Relaxed point defects in Sc4Bi3Te (Cmmm)

Each is one defect in a periodic cell, named by the atoms that it adds and removes. Nearby atoms may have rearranged, and its site needn't be the most stable one. Unless it was free, the lattice is the bulk crystal's, which may come from another functional.

One interstitial Fe atom (Bi24FeSc32Te8, net moment 2 μB), relaxed in r2SCAN+rVV10 with the lattice free:
65
Lattice="-8.4503 0 -8.4383 16.9007 0 0 0 -11.9245 0" pbc="T T T"
Bi -6.346 -8.945 -8.428
Bi -2.12 -8.945 -8.428
Bi 2.104 -8.945 -8.433
Bi 6.331 -8.945 -8.433
Sc 2.083 -5.969 -8.419
Sc 6.352 -5.969 -8.419
Bi 2.091 -2.983 -8.412
Bi 6.344 -2.983 -8.412
Sc 2.105 -0.002 -8.413
Sc 6.329 -0.002 -8.413
Bi -4.233 -11.901 -6.364
Sc -4.233 -3.047 -6.412
Te 0.01 -11.919 -6.333
Te 8.425 -11.919 -6.333
Sc 4.217 -8.956 -6.322
Sc -4.233 -8.937 -6.32
Sc 0 -8.919 -6.322
Sc 8.435 -8.919 -6.322
Te -4.233 -5.986 -6.327
Bi -0.013 -5.958 -6.32
Te 4.217 -5.964 -6.317
Bi 8.447 -5.958 -6.32
Sc 0.003 -2.991 -6.334
Sc 4.217 -2.972 -6.309
Sc 8.432 -2.991 -6.334
Bi 4.217 -0.002 -6.326
Sc -2.031 -11.867 -4.211
Sc 2.137 -11.921 -4.211
Sc 6.297 -11.921 -4.211
Sc 10.466 -11.867 -4.211
Bi -2.119 -8.923 -4.211
Bi 2.108 -8.941 -4.211
Bi 6.327 -8.941 -4.211
Bi 10.553 -8.923 -4.211
Sc -2.103 -5.981 -4.211
Sc 2.085 -5.961 -4.211
Sc 6.35 -5.961 -4.211
Sc 10.538 -5.981 -4.211
Bi -2.086 -3.009 -4.211
Bi 2.101 -2.979 -4.211
Bi 6.334 -2.979 -4.211
Bi 10.521 -3.009 -4.211
Fe 12.668 -1.478 -4.211
Te 0.01 -11.919 -2.09
Te 8.425 -11.919 -2.09
Bi 12.668 -11.901 -2.059
Sc 4.217 -8.956 -2.101
Sc 0 -8.919 -2.101
Sc 8.435 -8.919 -2.101
Sc 12.668 -8.937 -2.102
Bi -0.013 -5.958 -2.102
Te 4.217 -5.964 -2.106
Bi 8.447 -5.958 -2.102
Te 12.668 -5.986 -2.096
Sc 0.003 -2.991 -2.089
Sc 4.217 -2.972 -2.114
Sc 8.432 -2.991 -2.089
Bi 4.217 -0.002 -2.097
Sc 12.668 -3.047 -2.01
Sc 2.083 -5.969 -0.004
Sc 6.352 -5.969 -0.004
Bi 2.091 -2.983 -0.01
Bi 6.344 -2.983 -0.01
Sc 2.105 -0.002 -0.01
Sc 6.329 -0.002 -0.01
